Relaxed crystal structures

La2MgHfO6 (P21/c), relaxed in PBE:
{"group": "P2_1/n", "cell": {"a": 5.687, "b": 5.817, "c": 8.129, "beta": 89.73}, "sites": [["La", "4e", 0.988, 0.0448, 0.2487], ["Mg", "2c", 0, 0.5, 0], ["Hf", "2b", 0.5, 0, 0], ["O", "4e", 0.0997, 0.4663, 0.2525], ["O", "4e", 0.7019, 0.2927, 0.0547], ["O", "4e", 0.7059, 0.298, 0.4489]]}

MgSc2O4 (Fd-3m), relaxed in PBE:
{"group": "Fd-3m", "origin": 2, "cell": {"a": 8.807}, "sites": [["Mg", "8a", 0.125, 0.125, 0.125], ["Sc", "16d", 0.5, 0.5, 0.5], ["O", "32e", 0.259, 0.259, 0.259]]}

MgScAlO4 (P2/m), relaxed in PBE:
{"group": "P2/m", "cell": {"a": 5.706, "b": 3.248, "c": 8.559, "beta": 103.41}, "sites": [["Sc", "1a", 0, 0, 0], ["Sc", "1e", 0.5, 0.5, 0], ["Mg", "2m", 0.2155, 0, 0.6485], ["Al", "2n", 0.7082, 0.5, 0.6412], ["O", "2m", 0.8541, 0, 0.6177], ["O", "2n", 0.3852, 0.5, 0.6092], ["O", "2m", 0.2894, 0, 0.8859], ["O", "2n", 0.7907, 0.5, 0.8669]]}

CaMgSc2O5 (Cmcm), relaxed in PBE:
{"group": "Cmcm", "cell": {"a": 3.103, "b": 10.271, "c": 13.141}, "sites": [["Mg", "4a", 0, 0, 0], ["Sc", "8f", 0, 0.2676, 0.11], ["Ca", "4c", 0, 0.5202, 0.25], ["O", "4c", 0, 0.184, 0.25], ["O", "8f", 0, 0.3587, 0.5481], ["O", "8f", 0, 0.0982, 0.6364]]}

YbMgSc2O5 (Cmcm), relaxed in PBE:
{"group": "Cmcm", "cell": {"a": 3.111, "b": 10.267, "c": 13.115}, "sites": [["Mg", "4a", 0, 0, 0], ["Sc", "8f", 0, 0.2675, 0.1095], ["Yb", "4c", 0, 0.5182, 0.25], ["O", "4c", 0, 0.1824, 0.25], ["O", "8f", 0, 0.3598, 0.5476], ["O", "8f", 0, 0.0964, 0.638]]}

Li2MgHfO4 (I-4m2), relaxed in PBE:
{"group": "I-4m2", "cell": {"a": 4.207, "c": 9.163}, "sites": [["Hf", "2a", 0, 0, 0], ["Mg", "2c", 0, 0.5, 0.25], ["Li", "2b", 0, 0, 0.5], ["Li", "2d", 0, 0.5, 0.75], ["O", "4e", 0, 0, 0.2265], ["O", "4f", 0, 0.5, 0.0138]]}

EuMgSc2O5 (Cmcm), relaxed in PBE:
{"group": "Cmcm", "cell": {"a": 3.152, "b": 10.389, "c": 13.265}, "sites": [["Mg", "4a", 0, 0, 0], ["Sc", "8f", 0, 0.269, 0.1077], ["Eu", "4c", 0, 0.5213, 0.25], ["O", "4c", 0, 0.1959, 0.25], ["O", "8f", 0, 0.3588, 0.5493], ["O", "8f", 0, 0.0983, 0.6327]]}

YMgScO4 (Cmc21), relaxed in PBE:
{"group": "Cmc2_1", "cell": {"a": 3.117, "b": 10.159, "c": 10.256}, "sites": [["Y", "4a", 0, 0.3853, 0.25], ["Sc", "4a", 0, 0.1299, 0.0633], ["Mg", "4a", 0, 0.1336, 0.4277], ["O", "4a", 0, 0.0421, 0.2479], ["O", "4a", 0, 0.5026, -0.0016], ["O", "4a", 0, 0.2282, 0.6112], ["O", "4a", 0, 0.2248, 0.8813]]}
